Relaxed structures from a DFT study of P substituting for Al at the Σ5 (310)[001] symmetric tilt grain boundary in L12 Al3Sc

They can include metastable forms and reference structures, such as a clean host or a free molecule. Learned potentials proposed many of the starting structures, and made any amorphous part.

A periodic cell (Al131PSc44), relaxed in r2SCAN with the first 24 atoms held:
176
Lattice="8.1732 0 0 4.0866 12.923 0 0 0 29.1493" pbc="T T T"
Al 3.065 8.679 0.652
Al 7.152 8.679 0.652
Al 3.065 2.18 0.864
Al 7.152 2.18 0.864
Al 1.022 0.281 1.239
Al 5.108 0.281 1.239
Al 5.108 6.674 1.205
Al 9.195 6.674 1.205
Al 3.065 4.714 1.862
Al 7.152 4.714 1.862
Sc 7.152 11.267 1.947
Sc 11.238 11.267 1.947
Al 3.065 8.885 27.265
Al 7.152 8.885 27.265
Al 3.065 2.257 27.366
Al 7.152 2.257 27.366
Sc 5.108 10.694 28.375
Sc 9.195 10.694 28.375
Al 7.152 12.734 28.604
Al 11.238 12.734 28.604
Sc 5.108 3.984 28.725
Sc 9.195 3.984 28.725
Al 3.065 6.12 28.768
Al 7.152 6.12 28.768
Al 5.108 9.311 2.435
Al 9.194 9.311 2.434
Al 1.022 2.918 2.506
Al 5.108 2.918 2.504
Sc 3.065 7.356 3.221
Sc 7.151 7.356 3.222
Al 3.065 0.919 3.256
Al 7.152 0.919 3.256
Al 5.108 5.428 3.856
Al 9.195 5.428 3.854
Al 5.107 11.905 3.853
Al 9.194 11.904 3.854
Sc 3.066 3.516 4.538
Sc 7.151 3.516 4.538
Al 7.149 9.946 4.493
Al 11.238 9.946 4.493
Al 1.021 1.562 5.15
Al 5.108 1.56 5.152
Al 5.107 8.012 5.155
Al 9.194 8.012 5.153
Al 3.061 6.079 5.821
Al 7.153 6.079 5.821
Sc 7.15 12.539 5.791
Sc 11.237 12.539 5.791
Al 5.107 10.589 6.441
Al 9.194 10.59 6.44
Al 5.107 4.146 6.475
Al 9.194 4.149 6.469
Al 3.063 2.198 7.106
Al 7.15 2.198 7.106
Sc 3.066 8.648 7.12
Sc 7.147 8.648 7.119
Al 1.02 0.256 7.732
Al 5.106 0.259 7.734
Al 5.106 6.713 7.761
Al 9.193 6.717 7.755
Sc 3.059 4.781 8.428
Sc 7.152 4.78 8.428
Al 7.152 11.232 8.374
Al 11.233 11.231 8.374
Al 1.018 2.833 9.049
Al 5.105 2.835 9.062
Al 5.106 9.273 9.06
Al 9.193 9.274 9.056
Sc 3.055 0.881 9.676
Sc 7.156 0.881 9.675
Al 3.067 7.336 9.778
Al 7.145 7.336 9.778
Al 9.191 5.434 10.33
Al 5.106 11.877 10.297
Al 9.193 11.885 10.307
Al 5.104 5.468 10.385
Sc 7.152 9.946 10.923
Sc 11.234 9.945 10.923
Al 3.07 3.414 10.957
Al 7.142 3.413 10.957
Al 1.019 1.52 11.616
Al 5.106 1.501 11.634
Al 5.108 8.025 11.79
Al 9.193 8.03 11.772
Al 7.153 12.479 12.325
Al 11.233 12.479 12.324
Sc 2.963 5.901 12.444
Sc 7.251 5.9 12.443
P 9.193 3.945 12.675
Al 5.106 4.014 12.663
Al 5.107 10.675 12.79
Al 9.194 10.669 12.8
Sc 3.007 2.288 13.746
Sc 7.205 2.289 13.747
Al 1.019 0.212 14.015
Al 5.107 0.234 14.02
Al 5.109 6.804 14.175
Sc 3.09 8.98 14.163
Sc 7.124 8.981 14.163
Al 9.194 6.933 14.256
Al 9.199 4.292 15.099
Al 5.109 4.263 15.187
Al 5.106 10.782 15.444
Al 9.193 10.775 15.44
Al 3.067 6.27 15.768
Al 7.15 6.269 15.769
Al 7.152 12.675 15.799
Al 11.238 12.676 15.8
Al 5.109 8.227 16.425
Sc 1.023 1.69 16.495
Sc 5.109 1.688 16.503
Al 9.196 8.249 16.476
Al 3.057 3.638 16.961
Al 7.161 3.637 16.961
Al 7.146 10.028 17.08
Al 11.242 10.027 17.08
Sc 5.109 5.574 17.773
Sc 9.196 5.583 17.776
Al 5.109 12.027 17.826
Al 9.195 12.027 17.826
Al 3.065 1.039 18.409
Al 7.153 1.038 18.408
Al 3.069 7.507 18.428
Al 7.149 7.506 18.428
Al 1.023 2.996 19.044
Al 5.11 2.992 19.049
Sc 5.108 9.422 19.111
Sc 9.194 9.424 19.115
Al 3.065 4.922 19.711
Al 7.152 4.922 19.711
Al 7.149 11.377 19.72
Al 11.239 11.377 19.72
Sc 1.023 0.398 20.352
Sc 5.109 0.395 20.354
Al 5.109 6.851 20.382
Al 9.196 6.852 20.385
Al 3.066 2.339 21
Al 7.151 2.34 21
Al 3.067 8.784 21.042
Al 7.151 8.784 21.042
Sc 5.109 4.277 21.677
Sc 9.195 4.276 21.673
Al 5.109 10.731 21.68
Al 9.195 10.732 21.681
Al 3.065 6.211 22.312
Al 7.153 6.211 22.311
Al 7.153 12.666 22.302
Al 11.239 12.667 22.302
Al 1.022 1.688 22.938
Al 5.109 1.688 22.939
Sc 5.109 8.145 22.992
Sc 9.196 8.147 22.991
Al 3.066 3.636 23.613
Al 7.153 3.636 23.613
Al 7.152 10.085 23.639
Al 11.24 10.085 23.639
Sc 5.109 12.037 24.246
Sc 9.196 12.037 24.247
Al 5.108 5.57 24.313
Al 9.195 5.57 24.313
Al 3.066 1.03 24.874
Al 7.153 1.03 24.874
Al 3.067 7.463 24.936
Al 7.154 7.463 24.936
Sc 1.022 2.97 25.483
Sc 5.108 2.97 25.485
Al 5.108 9.489 25.589
Al 9.195 9.489 25.588
Al 7.151 11.405 26.224
Al 11.238 11.405 26.224
Al 3.065 4.863 26.339
Al 7.153 4.863 26.339
Al 1.022 0.447 26.894
Al 5.108 0.447 26.895
Sc 5.108 6.901 26.94
Sc 9.195 6.901 26.94

A periodic cell (Al131PSc44), relaxed in r2SCAN with the first 24 atoms held:
176
Lattice="8.1732 0 0 4.0866 12.923 0 0 0 29.1493" pbc="T T T"
Al 3.065 8.679 0.652
Al 7.152 8.679 0.652
Al 3.065 2.18 0.864
Al 7.152 2.18 0.864
Al 1.022 0.281 1.239
Al 5.108 0.281 1.239
Al 5.108 6.674 1.205
Al 9.195 6.674 1.205
Al 3.065 4.714 1.862
Al 7.152 4.714 1.862
Sc 7.152 11.267 1.947
Sc 11.238 11.267 1.947
Al 3.065 8.885 27.265
Al 7.152 8.885 27.265
Al 3.065 2.257 27.366
Al 7.152 2.257 27.366
Sc 5.108 10.694 28.375
Sc 9.195 10.694 28.375
Al 7.152 12.734 28.604
Al 11.238 12.734 28.604
Sc 5.108 3.984 28.725
Sc 9.195 3.984 28.725
Al 3.065 6.12 28.768
Al 7.152 6.12 28.768
Al 5.108 9.313 2.43
Al 9.195 9.314 2.432
Al 1.022 2.924 2.502
Al 5.108 2.924 2.504
Sc 3.065 7.363 3.216
Sc 7.151 7.362 3.215
Al 3.065 0.927 3.253
Al 7.152 0.926 3.253
Al 5.107 11.916 3.847
Al 9.194 11.915 3.847
Al 5.107 5.437 3.854
Al 9.194 5.436 3.852
Sc 3.065 3.527 4.536
Sc 7.151 3.527 4.536
Al 7.151 9.956 4.488
Al 11.235 9.956 4.487
Al 1.021 1.576 5.149
Al 5.108 1.576 5.148
Al 5.107 8.024 5.144
Al 9.194 8.02 5.147
Al 3.063 6.092 5.815
Al 7.151 6.091 5.815
Sc 7.149 12.557 5.782
Sc 11.237 12.557 5.781
Al 5.107 10.61 6.432
Al 9.193 10.61 6.423
Al 5.107 4.165 6.469
Al 9.194 4.166 6.469
Al 3.061 2.219 7.106
Al 7.152 2.219 7.106
Sc 3.066 8.665 7.107
Sc 7.146 8.665 7.107
Al 1.019 0.284 7.724
Al 5.106 0.283 7.724
Al 5.106 6.73 7.749
Al 9.193 6.733 7.753
Sc 3.068 4.797 8.42
Sc 7.143 4.797 8.421
Al 7.144 11.266 8.352
Al 11.24 11.266 8.353
Al 5.105 9.302 9.036
Al 9.192 9.342 9.002
Al 1.018 2.863 9.069
Al 5.105 2.866 9.075
Sc 3.066 0.91 9.665
Sc 7.144 0.91 9.664
Al 3.066 7.368 9.759
Al 7.144 7.37 9.758
Al 5.105 11.915 10.285
Al 9.192 11.928 10.294
Al 9.192 5.445 10.355
Al 5.104 5.494 10.4
Sc 7.138 9.997 10.884
Sc 11.245 9.995 10.884
Al 3.08 3.459 11.022
Al 7.129 3.459 11.021
Al 1.018 1.514 11.646
Al 9.191 8.141 11.608
Al 5.105 1.552 11.655
Al 5.105 8.064 11.804
Al 7.149 12.502 12.315
Al 11.234 12.502 12.315
Sc 2.945 6.06 12.448
Sc 7.264 6.058 12.445
Al 9.192 3.965 12.671
Al 5.104 4.083 12.716
Al 5.104 10.671 12.792
Al 9.191 10.693 12.772
Sc 3.066 2.247 13.815
Sc 7.145 2.246 13.815
P 9.191 7.228 13.806
Al 1.018 0.183 14.041
Al 5.104 0.2 14.029
Al 5.107 6.775 14.216
Sc 2.99 8.922 14.155
Sc 7.222 8.924 14.154
Al 9.197 4.269 15.221
Al 5.11 4.237 15.266
Al 5.107 10.711 15.447
Al 9.193 10.741 15.443
Al 2.986 6.218 15.765
Al 7.233 6.218 15.763
Al 7.154 12.63 15.82
Al 11.235 12.632 15.821
Al 9.197 8.133 16.41
Sc 1.023 1.627 16.533
Sc 5.108 1.648 16.527
Al 5.111 8.176 16.451
Al 3.056 3.598 17.01
Al 7.162 3.598 17.009
Al 7.168 9.979 17.082
Al 11.221 9.979 17.081
Sc 9.196 5.54 17.809
Sc 5.109 5.55 17.809
Al 5.108 11.984 17.835
Al 9.196 11.982 17.834
Al 3.067 1.004 18.433
Al 7.152 1.003 18.432
Al 3.058 7.47 18.428
Al 7.161 7.47 18.428
Al 1.023 2.954 19.072
Al 5.109 2.958 19.071
Sc 5.108 9.389 19.106
Sc 9.195 9.395 19.13
Al 3.069 4.894 19.73
Al 7.147 4.893 19.73
Al 7.147 11.343 19.731
Al 11.241 11.344 19.73
Sc 1.023 0.365 20.369
Sc 5.11 0.362 20.366
Al 5.109 6.828 20.394
Al 9.196 6.83 20.395
Al 3.065 2.312 21.017
Al 7.151 2.312 21.017
Al 3.068 8.757 21.047
Al 7.15 8.757 21.047
Sc 5.109 4.253 21.689
Sc 9.195 4.257 21.685
Al 5.11 10.704 21.685
Al 9.196 10.706 21.688
Al 3.066 6.191 22.324
Al 7.151 6.191 22.325
Al 7.152 12.644 22.311
Al 11.239 12.644 22.311
Al 1.022 1.669 22.947
Al 5.109 1.669 22.95
Sc 5.109 8.127 23.002
Sc 9.196 8.13 23
Al 3.066 3.621 23.622
Al 7.152 3.621 23.622
Al 7.153 10.068 23.645
Al 11.24 10.067 23.646
Sc 9.196 12.021 24.25
Al 5.108 5.556 24.32
Al 9.195 5.557 24.32
Sc 5.109 12.022 24.251
Al 3.067 1.017 24.88
Al 7.152 1.017 24.88
Al 3.067 7.451 24.941
Al 7.154 7.451 24.942
Sc 1.022 2.958 25.487
Sc 5.109 2.96 25.489
Al 5.108 9.479 25.592
Al 9.195 9.479 25.592
Al 7.151 11.398 26.227
Al 11.237 11.398 26.227
Al 3.065 4.857 26.342
Al 7.153 4.856 26.342
Al 1.022 0.442 26.897
Al 5.108 0.443 26.897
Sc 5.108 6.895 26.942
Sc 9.195 6.897 26.942

A periodic cell (Al131PSc44), relaxed in r2SCAN with the first 24 atoms held:
176
Lattice="8.1732 0 0 4.0866 12.923 0 0 0 29.1493" pbc="T T T"
Al 3.065 8.679 0.652
Al 7.152 8.679 0.652
Al 3.065 2.18 0.864
Al 7.152 2.18 0.864
Al 1.022 0.281 1.239
Al 5.108 0.281 1.239
Al 5.108 6.674 1.205
Al 9.195 6.674 1.205
Al 3.065 4.714 1.862
Al 7.152 4.714 1.862
Sc 7.152 11.267 1.947
Sc 11.238 11.267 1.947
Al 3.065 8.885 27.265
Al 7.152 8.885 27.265
Al 3.065 2.257 27.366
Al 7.152 2.257 27.366
Sc 5.108 10.694 28.375
Sc 9.195 10.694 28.375
Al 7.152 12.734 28.604
Al 11.238 12.734 28.604
Sc 5.108 3.984 28.725
Sc 9.195 3.984 28.725
Al 3.065 6.12 28.768
Al 7.152 6.12 28.768
Al 5.108 9.311 2.43
Al 9.194 9.31 2.435
Al 1.022 2.918 2.504
Al 5.109 2.918 2.504
Sc 3.066 7.355 3.219
Sc 7.151 7.355 3.219
Al 3.065 0.92 3.256
Al 7.153 0.92 3.255
Al 5.107 5.425 3.854
Al 9.194 5.427 3.854
Al 5.107 11.904 3.852
Al 9.194 11.909 3.851
Sc 3.065 3.515 4.539
Sc 7.152 3.515 4.539
Al 7.151 9.945 4.49
Al 11.237 9.945 4.491
Al 1.021 1.56 5.153
Al 5.108 1.56 5.155
Al 5.107 8.012 5.152
Al 9.194 8.01 5.15
Al 3.062 6.076 5.817
Al 7.15 6.076 5.817
Sc 7.146 12.538 5.79
Sc 11.241 12.538 5.79
Al 5.107 10.593 6.447
Al 9.194 10.589 6.439
Al 5.107 4.144 6.473
Al 9.193 4.147 6.472
Al 3.066 2.194 7.111
Al 7.147 2.195 7.112
Sc 3.069 8.649 7.11
Sc 7.144 8.648 7.109
Al 1.02 0.258 7.738
Al 5.106 0.256 7.732
Al 5.106 6.716 7.751
Al 9.192 6.717 7.752
Sc 3.064 4.779 8.426
Sc 7.146 4.779 8.425
Al 7.145 11.231 8.374
Al 11.239 11.231 8.374
Al 9.192 9.289 9.024
Al 1.018 2.829 9.068
Al 5.105 2.835 9.064
Al 5.105 9.284 9.077
Sc 3.07 0.873 9.676
Sc 7.141 0.872 9.676
Al 3.065 7.359 9.75
Al 7.146 7.358 9.749
Al 5.105 11.881 10.299
Al 9.192 11.898 10.286
Al 9.191 5.435 10.359
Al 5.104 5.462 10.364
Al 3.061 3.425 11.011
Al 7.149 3.425 11.012
Sc 7.213 9.962 10.956
Sc 11.171 9.962 10.956
Al 1.018 1.504 11.655
Al 5.106 1.502 11.657
Al 9.192 7.974 11.707
Al 5.106 8.089 11.774
Al 7.117 12.517 12.324
Al 11.267 12.516 12.323
Sc 3.072 6.004 12.371
Sc 7.14 6.005 12.371
Al 5.106 4.022 12.683
Al 9.192 4.019 12.69
P 9.194 10.318 12.736
Al 5.106 10.664 12.792
Sc 3.075 2.228 13.807
Sc 7.136 2.23 13.806
Al 1.018 0.201 14.036
Al 5.106 0.193 14.023
Sc 3.015 8.984 14.128
Sc 7.198 8.983 14.126
Al 9.194 6.814 14.18
Al 5.107 6.851 14.187
Al 5.107 4.287 15.211
Al 9.193 4.264 15.222
Al 9.193 10.783 15.331
Al 5.106 10.755 15.435
Al 3.064 6.277 15.766
Al 7.152 6.277 15.766
Al 7.176 12.645 15.791
Al 11.212 12.644 15.791
Al 5.108 8.245 16.427
Al 9.195 8.267 16.407
Sc 1.021 1.666 16.509
Sc 5.107 1.696 16.522
Al 3.062 3.634 17.003
Al 7.153 3.634 17.002
Al 7.172 10.038 17.062
Al 11.214 10.039 17.064
Sc 5.107 5.592 17.781
Sc 9.194 5.592 17.78
Al 5.108 12.019 17.827
Al 9.194 12.017 17.816
Al 3.066 1.034 18.422
Al 7.151 1.034 18.421
Al 3.063 7.518 18.415
Al 7.153 7.518 18.415
Al 1.022 2.991 19.057
Al 5.108 2.995 19.062
Sc 5.107 9.424 19.105
Sc 9.194 9.424 19.111
Al 3.063 4.928 19.715
Al 7.151 4.928 19.715
Al 7.152 11.375 19.723
Al 11.236 11.375 19.723
Sc 1.022 0.394 20.361
Sc 5.109 0.393 20.36
Al 5.108 6.858 20.383
Al 9.195 6.856 20.381
Al 3.064 2.34 21.004
Al 7.151 2.34 21.004
Al 3.067 8.786 21.04
Al 7.15 8.786 21.04
Sc 5.108 4.28 21.677
Sc 9.195 4.281 21.677
Al 5.108 10.729 21.68
Al 9.195 10.731 21.683
Al 3.065 6.214 22.313
Al 7.151 6.214 22.313
Al 7.152 12.665 22.305
Al 11.238 12.665 22.305
Al 1.022 1.688 22.94
Al 5.109 1.688 22.939
Sc 5.109 8.147 22.994
Sc 9.195 8.147 22.991
Al 3.065 3.638 23.614
Al 7.152 3.638 23.614
Al 7.153 10.085 23.64
Al 11.238 10.084 23.64
Sc 5.109 12.037 24.247
Sc 9.195 12.038 24.248
Al 5.108 5.572 24.314
Al 9.195 5.572 24.314
Al 3.065 1.03 24.875
Al 7.152 1.03 24.875
Al 3.066 7.464 24.936
Al 7.153 7.464 24.936
Sc 1.022 2.97 25.483
Sc 5.108 2.97 25.484
Al 5.108 9.488 25.588
Al 9.195 9.489 25.589
Al 7.151 11.404 26.225
Al 11.238 11.405 26.225
Al 3.066 4.864 26.339
Al 7.152 4.864 26.338
Al 1.022 0.448 26.896
Al 5.108 0.448 26.895
Sc 5.108 6.901 26.941
Sc 9.195 6.901 26.94

A periodic cell (Al131PSc44), relaxed in r2SCAN with the first 24 atoms held:
176
Lattice="8.1732 0 0 4.0866 12.923 0 0 0 29.1493" pbc="T T T"
Al 3.065 8.679 0.652
Al 7.152 8.679 0.652
Al 3.065 2.18 0.864
Al 7.152 2.18 0.864
Al 1.022 0.281 1.239
Al 5.108 0.281 1.239
Al 5.108 6.674 1.205
Al 9.195 6.674 1.205
Al 3.065 4.714 1.862
Al 7.152 4.714 1.862
Sc 7.152 11.267 1.947
Sc 11.238 11.267 1.947
Al 3.065 8.885 27.265
Al 7.152 8.885 27.265
Al 3.065 2.257 27.366
Al 7.152 2.257 27.366
Sc 5.108 10.694 28.375
Sc 9.195 10.694 28.375
Al 7.152 12.734 28.604
Al 11.238 12.734 28.604
Sc 5.108 3.984 28.725
Sc 9.195 3.984 28.725
Al 3.065 6.12 28.768
Al 7.152 6.12 28.768
Al 5.107 9.315 2.434
Al 9.194 9.316 2.435
Al 1.022 2.923 2.506
Al 5.108 2.924 2.506
Sc 3.065 7.365 3.22
Sc 7.151 7.365 3.22
Al 3.065 0.926 3.259
Al 7.151 0.926 3.259
Al 5.107 5.438 3.853
Al 9.194 5.438 3.854
Al 5.107 11.916 3.854
Al 9.193 11.916 3.855
Sc 3.065 3.528 4.541
Sc 7.151 3.529 4.541
Al 7.15 9.96 4.495
Al 11.236 9.96 4.495
Al 1.02 1.576 5.156
Al 5.107 1.575 5.157
Al 5.107 8.028 5.152
Al 9.193 8.028 5.154
Al 3.064 6.097 5.818
Al 7.148 6.097 5.818
Sc 7.149 12.556 5.797
Sc 11.237 12.556 5.797
Al 5.107 10.611 6.442
Al 9.193 10.611 6.444
Al 5.106 4.168 6.473
Al 9.193 4.166 6.473
Al 3.063 2.219 7.114
Al 7.148 2.219 7.114
Sc 3.063 8.674 7.116
Sc 7.148 8.674 7.116
Al 1.019 0.285 7.74
Al 5.105 0.282 7.741
Al 5.105 6.74 7.748
Al 9.192 6.743 7.751
Sc 3.062 4.807 8.424
Sc 7.146 4.807 8.423
Al 7.15 11.262 8.384
Al 11.233 11.262 8.384
Al 1.017 2.868 9.057
Al 5.103 2.863 9.067
Al 5.105 9.312 9.056
Al 9.191 9.317 9.061
Sc 3.062 0.911 9.687
Sc 7.147 0.911 9.688
Al 3.063 7.381 9.753
Al 7.145 7.381 9.753
Al 5.104 11.924 10.316
Al 9.191 11.909 10.315
Al 5.104 5.483 10.366
Al 9.189 5.488 10.362
Sc 7.13 9.986 10.941
Sc 11.253 9.986 10.94
Al 3.062 3.46 11.008
Al 7.145 3.461 11.008
Al 1.018 1.556 11.617
Al 5.104 1.53 11.658
Al 5.105 8.076 11.778
Al 9.191 8.09 11.775
Al 7.155 12.502 12.323
Al 11.228 12.503 12.324
Sc 3.062 6.036 12.372
Sc 7.146 6.036 12.372
Al 5.103 4.034 12.684
Al 9.19 4.065 12.678
Al 5.105 10.715 12.821
Al 9.191 10.671 12.796
Sc 3.019 2.207 13.775
Sc 7.186 2.209 13.774
P 1.012 0.311 13.937
Al 5.104 0.186 14.021
Al 5.106 6.816 14.198
Al 9.193 6.828 14.189
Sc 3.083 8.986 14.162
Sc 7.127 8.986 14.162
Al 5.108 4.238 15.216
Al 9.196 4.251 15.213
Al 9.191 10.718 15.448
Al 5.106 10.787 15.447
Al 3.061 6.242 15.774
Al 7.154 6.243 15.773
Al 7.182 12.585 15.819
Al 11.206 12.586 15.814
Sc 1.02 1.591 16.423
Al 5.108 8.214 16.438
Sc 5.108 1.641 16.497
Al 9.195 8.192 16.451
Al 3.052 3.581 16.98
Al 7.163 3.582 16.981
Al 7.158 9.985 17.088
Al 11.228 9.985 17.087
Sc 5.108 5.549 17.777
Sc 9.195 5.549 17.786
Al 5.108 11.991 17.819
Al 9.194 11.981 17.825
Al 3.062 0.998 18.4
Al 7.155 0.998 18.4
Al 3.065 7.476 18.427
Al 7.152 7.476 18.427
Al 1.022 2.947 19.026
Al 5.109 2.953 19.044
Sc 5.107 9.396 19.106
Sc 9.194 9.382 19.125
Al 3.064 4.888 19.708
Al 7.151 4.889 19.708
Al 7.155 11.345 19.719
Al 11.233 11.345 19.72
Sc 1.022 0.362 20.345
Sc 5.109 0.364 20.354
Al 5.109 6.825 20.383
Al 9.195 6.822 20.386
Al 3.063 2.308 20.993
Al 7.153 2.308 20.993
Al 3.067 8.757 21.045
Al 7.151 8.756 21.045
Sc 5.109 4.249 21.668
Sc 9.195 4.25 21.666
Al 5.109 10.707 21.677
Al 9.195 10.707 21.684
Al 3.066 6.188 22.312
Al 7.151 6.188 22.312
Al 7.152 12.644 22.301
Al 11.24 12.644 22.301
Al 1.022 1.668 22.934
Al 5.108 1.668 22.936
Sc 5.109 8.127 22.993
Sc 9.196 8.126 22.994
Al 3.065 3.618 23.609
Al 7.153 3.618 23.609
Al 7.153 10.068 23.639
Al 11.239 10.068 23.639
Sc 5.109 12.022 24.244
Sc 9.195 12.023 24.246
Al 5.108 5.554 24.311
Al 9.195 5.554 24.31
Al 3.066 1.017 24.873
Al 7.153 1.017 24.873
Al 3.067 7.45 24.937
Al 7.153 7.45 24.936
Sc 1.022 2.959 25.48
Sc 5.108 2.958 25.48
Al 5.108 9.479 25.587
Al 9.195 9.479 25.588
Al 7.152 11.398 26.224
Al 11.238 11.398 26.224
Al 3.066 4.855 26.337
Al 7.152 4.855 26.338
Al 1.022 0.442 26.892
Al 5.108 0.442 26.893
Sc 5.108 6.895 26.939
Sc 9.195 6.894 26.939

A periodic cell (Al131PSc44), relaxed in r2SCAN with the first 24 atoms held:
176
Lattice="8.1732 0 0 4.0866 12.923 0 0 0 29.1493" pbc="T T T"
Al 3.065 8.679 0.652
Al 7.152 8.679 0.652
Al 3.065 2.18 0.864
Al 7.152 2.18 0.864
Al 1.022 0.281 1.239
Al 5.108 0.281 1.239
Al 5.108 6.674 1.205
Al 9.195 6.674 1.205
Al 3.065 4.714 1.862
Al 7.152 4.714 1.862
Sc 7.152 11.267 1.947
Sc 11.238 11.267 1.947
Al 3.065 8.885 27.265
Al 7.152 8.885 27.265
Al 3.065 2.257 27.366
Al 7.152 2.257 27.366
Sc 5.108 10.694 28.375
Sc 9.195 10.694 28.375
Al 7.152 12.734 28.604
Al 11.238 12.734 28.604
Sc 5.108 3.984 28.725
Sc 9.195 3.984 28.725
Al 3.065 6.12 28.768
Al 7.152 6.12 28.768
Al 5.108 9.314 2.423
Al 9.194 9.312 2.426
Al 1.022 2.919 2.5
Al 5.108 2.916 2.5
Sc 3.068 7.36 3.204
Sc 7.149 7.36 3.203
Al 3.066 0.919 3.256
Al 7.152 0.92 3.256
Al 5.107 5.426 3.835
Al 9.194 5.428 3.841
Al 5.107 11.914 3.849
Al 9.194 11.916 3.85
Sc 3.068 3.512 4.529
Sc 7.148 3.512 4.528
Al 7.152 9.955 4.479
Al 11.235 9.955 4.479
Al 5.107 8.018 5.127
Al 9.194 8.017 5.115
Al 1.021 1.563 5.153
Al 5.108 1.56 5.152
Al 3.059 6.079 5.783
Al 7.153 6.079 5.783
Sc 7.146 12.545 5.796
Sc 11.24 12.545 5.796
Al 9.193 4.141 6.444
Al 5.107 10.607 6.443
Al 9.194 10.604 6.441
Al 5.107 4.148 6.455
Al 3.06 2.199 7.111
Al 7.152 2.199 7.112
Sc 3.069 8.665 7.059
Sc 7.143 8.664 7.059
Al 5.106 0.265 7.746
Al 5.106 6.734 7.737
Al 9.193 6.717 7.678
Al 1.019 0.26 7.753
Sc 3.065 4.777 8.379
Sc 7.144 4.777 8.379
Al 7.147 11.237 8.387
Al 11.237 11.237 8.387
Al 5.105 9.309 9.038
Al 9.191 9.29 8.967
Al 1.018 2.859 9.07
Al 5.104 2.857 9.071
Al 3.083 7.357 9.632
Al 7.127 7.357 9.633
Sc 3.062 0.904 9.693
Sc 7.147 0.904 9.693
Al 5.103 5.485 10.331
Al 9.19 5.47 10.276
Al 5.104 11.876 10.343
Al 9.191 11.888 10.316
Al 3.064 3.499 11.018
Al 7.143 3.499 11.018
Sc 7.246 9.874 10.96
Sc 11.136 9.873 10.962
Al 1.018 1.573 11.658
Al 5.105 1.58 11.667
Al 5.105 8.095 11.728
Sc 2.966 6.204 12.281
Sc 7.243 6.203 12.282
Al 7.137 12.49 12.329
Al 11.245 12.49 12.328
P 9.191 8.35 12.354
Al 9.191 4.148 12.695
Al 5.103 4.172 12.704
Al 5.104 10.633 12.797
Al 9.191 10.78 12.876
Sc 3.054 2.288 13.797
Sc 7.155 2.289 13.797
Al 1.017 0.212 14.024
Al 5.104 0.265 14.044
Al 5.106 6.83 14.138
Sc 3.006 8.989 14.226
Sc 7.205 8.987 14.225
Al 9.193 6.794 14.287
Al 9.193 4.218 15.267
Al 5.108 4.255 15.254
Al 5.105 10.765 15.455
Al 9.192 10.795 15.517
Al 3.078 6.266 15.797
Al 7.136 6.267 15.797
Al 7.145 12.655 15.815
Al 11.242 12.654 15.817
Al 5.107 8.221 16.447
Sc 1.021 1.648 16.544
Sc 5.107 1.658 16.539
Al 9.194 8.233 16.492
Al 3.064 3.612 17.023
Al 7.151 3.612 17.025
Al 7.133 10.018 17.124
Al 11.253 10.017 17.125
Sc 5.107 5.572 17.808
Sc 9.194 5.568 17.806
Al 5.107 12.006 17.861
Al 9.194 12.016 17.877
Al 3.062 1.019 18.447
Al 7.153 1.02 18.446
Al 3.066 7.5 18.447
Al 7.15 7.5 18.447
Al 1.022 2.975 19.084
Al 5.108 2.978 19.08
Sc 5.107 9.41 19.146
Sc 9.193 9.415 19.141
Al 3.063 4.913 19.736
Al 7.152 4.913 19.736
Al 7.146 11.365 19.752
Al 11.24 11.364 19.752
Sc 1.022 0.383 20.386
Sc 5.109 0.385 20.384
Al 5.108 6.843 20.405
Al 9.195 6.844 20.405
Al 3.063 2.33 21.026
Al 7.151 2.329 21.026
Al 3.065 8.774 21.066
Al 7.151 8.775 21.066
Sc 5.108 4.27 21.694
Sc 9.194 4.27 21.695
Al 5.108 10.721 21.706
Al 9.194 10.722 21.703
Al 3.064 6.204 22.331
Al 7.152 6.204 22.331
Al 7.152 12.659 22.325
Al 11.238 12.659 22.324
Al 1.022 1.682 22.957
Al 5.108 1.683 22.957
Sc 5.109 8.138 23.01
Sc 9.195 8.139 23.011
Al 3.065 3.632 23.628
Al 7.152 3.632 23.628
Al 7.152 10.079 23.656
Al 11.239 10.078 23.656
Al 5.108 5.565 24.326
Al 9.195 5.565 24.326
Sc 5.109 12.032 24.262
Sc 9.195 12.033 24.261
Al 3.066 1.026 24.886
Al 7.152 1.026 24.886
Al 3.066 7.457 24.946
Al 7.153 7.457 24.946
Sc 1.022 2.967 25.493
Sc 5.108 2.967 25.493
Al 5.108 9.485 25.597
Al 9.195 9.486 25.597
Al 7.151 11.403 26.232
Al 11.237 11.402 26.232
Al 3.065 4.861 26.345
Al 7.152 4.861 26.345
Al 1.022 0.447 26.902
Al 5.108 0.448 26.902
Sc 5.108 6.899 26.945
Sc 9.195 6.899 26.945
